Relaxed point defects in B2AsP (P-4m2)

Each is one defect in a periodic cell, named by the atoms that it adds and removes. Nearby atoms may have rearranged, and its site needn't be the most stable one. Unless it was free, the lattice is the bulk crystal's, which may come from another functional.

One interstitial H atom (As18B36HP18, charge +1), loosely relaxed in r2SCAN:
73
Lattice="0 9.8823 0 9.8823 -3.2941 0 3.2941 3.2941 -9.3274" pbc="T T T"
B 3.305 3.304 -9.324
B 9.887 3.3 -9.32
B 13.161 3.295 -9.301
B 9.883 6.602 -9.316
B 13.14 6.617 -9.277
B 9.893 9.888 -9.325
As 6.609 1.656 -8.122
As 9.895 1.653 -8.117
As 3.302 4.943 -8.108
As 9.899 4.948 -8.117
As 6.617 4.951 -8.13
As 3.298 8.244 -8.106
As 9.893 8.247 -8.11
As 6.611 8.251 -8.124
As 3.29 11.556 -8.093
B 4.957 1.651 -6.893
B 8.251 1.654 -6.889
B 11.538 1.65 -6.883
B 8.254 4.95 -6.889
B 11.538 4.948 -6.876
B 4.968 4.956 -6.907
B 8.249 8.249 -6.887
B 4.963 8.263 -6.907
B 11.532 8.252 -6.869
P 8.243 0.01 -5.786
P 11.53 0.017 -5.773
P 4.988 3.303 -5.809
P 8.262 3.299 -5.792
P 11.551 3.29 -5.783
P 5.003 6.616 -5.831
P 8.262 6.599 -5.793
P 11.541 6.596 -5.779
P 4.957 9.892 -5.786
B 6.597 0.009 -4.661
B 9.881 0.005 -4.65
B 3.312 3.278 -4.68
B 6.618 3.301 -4.664
B 9.902 3.303 -4.651
B 3.362 6.623 -4.72
B 6.622 6.604 -4.671
B 9.897 6.597 -4.659
B 3.304 9.887 -4.662
P 3.581 4.949 -3.721
P 6.661 4.952 -3.558
P 3.304 1.649 -3.535
P 6.58 1.654 -3.542
P 9.812 1.653 -3.537
P 9.906 4.949 -3.542
P 3.324 8.234 -3.54
P 6.607 8.244 -3.545
P 9.886 8.241 -3.537
H 2.431 5.314 -2.873
B 1.65 1.654 -2.441
B 4.943 1.654 -2.436
B 8.193 1.655 -2.415
B 5.031 4.947 -2.441
B 8.273 4.95 -2.428
B 1.662 8.234 -2.439
B 4.964 8.246 -2.439
B 8.244 8.243 -2.431
B 1.35 4.95 -2.23
As 4.954 0.008 -1.213
As 8.232 0.003 -1.202
As 1.636 3.271 -1.174
As 4.952 3.298 -1.216
As 8.227 3.307 -1.199
As 4.958 6.601 -1.223
As 8.247 6.598 -1.208
As 1.663 9.887 -1.212
As 1.608 6.64 -1.138
B 3.31 0.008 -0.003
B 3.309 3.316 -0.002
B 3.311 6.593 -0.003

One interstitial H atom (As36B72HP36, charge -1), relaxed in r2SCAN:
145
Lattice="0 9.8823 -9.3274 9.8823 0 -9.3274 -9.8823 0 -9.3274" pbc="T T T"
P -1.652 9.876 -24.439
B 0.001 6.584 -23.318
B -0.017 9.864 -23.319
B 3.309 9.865 -23.318
P -0.001 4.939 -22.199
P -3.295 8.235 -22.196
P -0.006 8.229 -22.198
P 3.298 8.23 -22.197
B -1.648 4.941 -21.095
B 1.646 4.941 -21.093
B -4.941 8.235 -21.094
B -1.648 8.233 -21.091
B 1.646 8.237 -21.094
B 4.942 8.233 -21.092
As -1.648 3.295 -19.866
As 1.646 3.295 -19.864
As -4.941 6.589 -19.865
As -1.648 6.588 -19.863
As 1.646 6.59 -19.864
As 4.941 6.589 -19.864
As -8.237 9.881 -19.864
As 8.234 9.88 -19.867
B -0.004 3.296 -18.655
B -6.587 6.591 -18.653
B -3.295 6.589 -18.654
B -0.001 6.585 -18.652
B 3.295 6.585 -18.653
B -6.586 9.88 -18.656
B -3.293 9.881 -18.657
B -0.004 9.877 -18.653
B 3.296 9.878 -18.654
B 6.585 9.881 -18.658
As -0.001 1.646 -17.453
As -3.294 4.942 -17.444
As 0.005 4.94 -17.436
As 3.287 4.941 -17.437
As -6.594 8.236 -17.439
As -3.296 8.236 -17.444
As -0.003 8.234 -17.441
As 3.296 8.235 -17.443
As 6.587 8.235 -17.446
B -1.645 1.647 -16.215
B 1.647 1.645 -16.244
B -4.94 4.941 -16.215
B -1.649 4.943 -16.218
B 1.648 4.931 -16.204
B 4.943 4.941 -16.218
B -8.236 8.242 -16.205
B -4.941 8.234 -16.218
B -1.648 8.235 -16.215
B 1.647 8.234 -16.213
B 4.942 8.234 -16.215
B 8.233 8.234 -16.219
P 1.646 0.035 -15.091
P -4.943 3.293 -15.112
P -1.652 3.3 -15.111
P 1.648 3.25 -15.085
P 4.946 3.299 -15.112
P -8.236 6.589 -15.116
P -4.942 6.587 -15.113
P -1.647 6.589 -15.112
P 1.647 6.584 -15.115
P 4.94 6.587 -15.113
P 8.235 6.587 -15.114
P -4.938 9.877 -15.11
B -3.297 0.001 -13.992
H 1.644 1.655 -13.987
B -6.591 3.292 -13.991
B -3.299 3.293 -13.992
B -0.018 3.312 -13.991
B 3.313 3.313 -13.991
B 6.592 3.292 -13.993
B -6.59 6.583 -13.99
B -3.295 6.588 -13.991
B 0.001 6.592 -13.991
B 3.293 6.592 -13.99
B 6.588 6.588 -13.991
P -6.59 1.647 -12.868
P -3.292 1.647 -12.866
P 0.041 1.647 -12.894
P 3.252 1.648 -12.895
P 6.584 1.647 -12.866
P -6.59 4.939 -12.87
P -3.296 4.94 -12.869
P -0.006 4.946 -12.871
P 3.299 4.947 -12.87
P 6.587 4.94 -12.87
P -3.293 8.235 -12.869
P 0.001 8.236 -12.87
P 3.293 8.237 -12.87
B -8.236 1.647 -11.766
B -4.941 1.648 -11.768
B -1.638 1.645 -11.778
B 4.931 1.648 -11.778
B 8.234 1.646 -11.769
B -4.942 4.942 -11.768
B -1.649 4.942 -11.765
B 1.647 4.939 -11.767
B 4.942 4.943 -11.764
B -1.647 8.233 -11.767
B 1.647 8.235 -11.765
B 1.647 1.647 -11.737
As -4.943 0 -10.54
As -1.648 0.005 -10.543
As 1.645 -0.001 -10.528
As 4.939 0.005 -10.545
As -4.941 3.297 -10.539
As -1.646 3.287 -10.545
As 1.647 3.295 -10.527
As 4.941 3.289 -10.544
As -1.647 6.586 -10.537
As 1.646 6.585 -10.537
B -6.585 3.297 -9.329
B -3.291 3.294 -9.33
B -0.003 3.296 -9.326
B 3.298 3.297 -9.325
B 6.585 3.295 -9.329
B -3.294 6.587 -9.328
B -0.001 6.589 -9.325
B -0.005 9.878 -9.329
As -6.588 1.647 -8.126
As -3.298 1.646 -8.117
As -0.002 1.646 -8.117
As 3.295 1.647 -8.117
As 6.59 1.646 -8.117
As -3.294 4.941 -8.117
As -0.001 4.94 -8.115
As 3.296 4.942 -8.115
As 0.004 8.234 -8.111
B -4.944 1.646 -6.888
B -1.647 1.646 -6.89
B 1.647 1.646 -6.889
B 4.942 1.646 -6.889
B -1.647 4.941 -6.888
B 1.648 4.94 -6.887
P -1.646 0 -5.783
P 1.647 0 -5.785
P 4.939 0 -5.784
P -1.646 3.293 -5.785
P 1.646 3.292 -5.786
B -3.29 0 -4.664
B 0.001 0.001 -4.663
B 3.293 0.002 -4.663
B 0.001 3.291 -4.665
P 0 1.647 -3.541

One interstitial H atom (As36B72HP36, atomic moments summing to 0.5 μB), relaxed in r2SCAN:
145
Lattice="0 9.8823 -9.3274 9.8823 0 -9.3274 -9.8823 0 -9.3274" pbc="T T T"
P 1.684 9.856 -24.482
B 0.052 9.85 -23.374
B 0.001 6.593 -23.32
B 3.312 9.874 -23.324
P -0.003 4.945 -22.199
P -3.299 8.239 -22.193
P 0.004 8.244 -22.197
P 3.3 8.232 -22.198
B -1.648 4.944 -21.094
B 1.642 4.944 -21.094
B -4.947 8.236 -21.09
B -1.653 8.249 -21.093
B 1.65 8.238 -21.097
B 4.947 8.235 -21.096
As -1.647 3.296 -19.866
As 1.636 3.299 -19.866
As -4.937 6.583 -19.869
As -1.647 6.593 -19.867
As 1.647 6.592 -19.867
As 4.944 6.594 -19.868
As -8.248 9.881 -19.865
As -4.962 9.88 -19.86
As 8.234 9.88 -19.866
As -1.706 9.859 -19.814
B -3.293 3.292 -18.653
B -0.004 3.296 -18.653
B 3.283 3.3 -18.656
B -3.294 6.586 -18.651
B -0.001 6.591 -18.657
B 3.3 6.596 -18.665
B 6.588 6.59 -18.653
B -6.6 9.877 -18.656
B 9.877 9.88 -18.653
B -3.334 9.858 -18.614
As 3.304 4.956 -17.458
As -6.579 8.222 -17.457
As -0.004 8.24 -17.45
As 0 1.648 -17.446
As -3.291 4.936 -17.441
As 0.002 4.944 -17.444
As -3.31 8.22 -17.42
As 3.294 8.238 -17.448
As 6.589 8.239 -17.44
B -1.644 1.647 -16.214
B 1.657 1.645 -16.233
B -4.941 4.938 -16.215
B -1.644 4.935 -16.209
B 1.668 4.962 -16.244
B 4.936 4.954 -16.208
B -8.215 8.213 -16.245
B -4.947 8.222 -16.206
B -1.647 8.232 -16.214
B 1.644 8.24 -16.221
B 4.938 8.239 -16.214
B 8.237 8.242 -16.209
P 1.684 3.318 -15.156
P -1.643 0.011 -15.101
P -4.945 3.292 -15.111
P -1.643 3.283 -15.101
P 4.95 3.3 -15.114
P -8.234 6.585 -15.119
P -4.946 6.581 -15.107
P -1.646 6.584 -15.11
P 1.65 6.591 -15.12
P 4.936 6.594 -15.108
P 8.234 6.593 -15.11
P -4.932 9.876 -15.113
P -1.645 9.88 -15.114
B -3.303 0.007 -13.976
B -6.598 3.295 -13.99
B -3.302 3.289 -13.976
B 0.051 3.326 -14.045
B 3.312 3.299 -13.998
B 6.597 3.295 -13.993
B -6.591 6.583 -13.991
B -3.295 6.585 -13.989
B 0.002 6.585 -13.992
B 3.291 6.592 -13.99
B 6.585 6.592 -13.989
B -3.286 9.878 -13.991
B -0.001 9.881 -13.991
P 0.401 1.648 -13.132
P -6.633 1.649 -12.867
P 3.365 1.646 -12.875
P 6.613 1.646 -12.872
P -6.595 4.942 -12.868
P -3.3 4.939 -12.865
P 0.005 4.933 -12.872
P 3.299 4.942 -12.873
P 6.589 4.941 -12.871
P -3.29 8.233 -12.869
P 0.002 8.232 -12.87
P 3.29 8.235 -12.868
P -3.401 1.648 -12.843
H -0.971 1.629 -12.275
B -8.261 1.648 -11.765
B -5.021 1.649 -11.76
B 1.752 1.647 -11.775
B 4.988 1.645 -11.772
B 8.243 1.646 -11.767
B -4.949 4.944 -11.764
B -1.652 4.93 -11.769
B 1.65 4.938 -11.769
B 4.945 4.939 -11.769
B -1.644 8.231 -11.766
B 1.645 8.234 -11.764
B -1.983 1.645 -11.559
As 1.644 0.004 -10.547
As 4.946 0 -10.542
As -4.961 3.302 -10.533
As -1.702 3.318 -10.491
As 1.646 3.289 -10.546
As 4.948 3.291 -10.542
As -1.646 6.583 -10.539
As 1.649 6.584 -10.54
B -0.012 0.011 -9.336
B 3.292 0.001 -9.333
B 6.589 -0.001 -9.325
B -3.331 3.32 -9.29
B -0.011 3.283 -9.337
B 3.295 3.292 -9.333
B 0.001 6.585 -9.33
B 3.302 6.58 -9.337
As -6.584 1.648 -8.125
As -3.302 1.649 -8.107
As -0.006 1.647 -8.117
As 3.292 1.646 -8.12
As 6.588 1.646 -8.114
As -0.003 4.937 -8.123
As 3.296 4.938 -8.121
As -3.308 4.958 -8.095
As 0 8.232 -8.117
B -4.943 1.646 -6.884
B -1.649 1.646 -6.888
B 1.645 1.647 -6.893
B 4.939 1.647 -6.889
B -1.646 4.945 -6.887
B 1.646 4.937 -6.895
P 1.643 0.001 -5.789
P 4.936 0.002 -5.782
P -1.645 3.296 -5.789
P 1.642 3.294 -5.79
B 3.283 0.002 -4.661
B -0.002 3.296 -4.665
P -0.007 1.648 -3.542
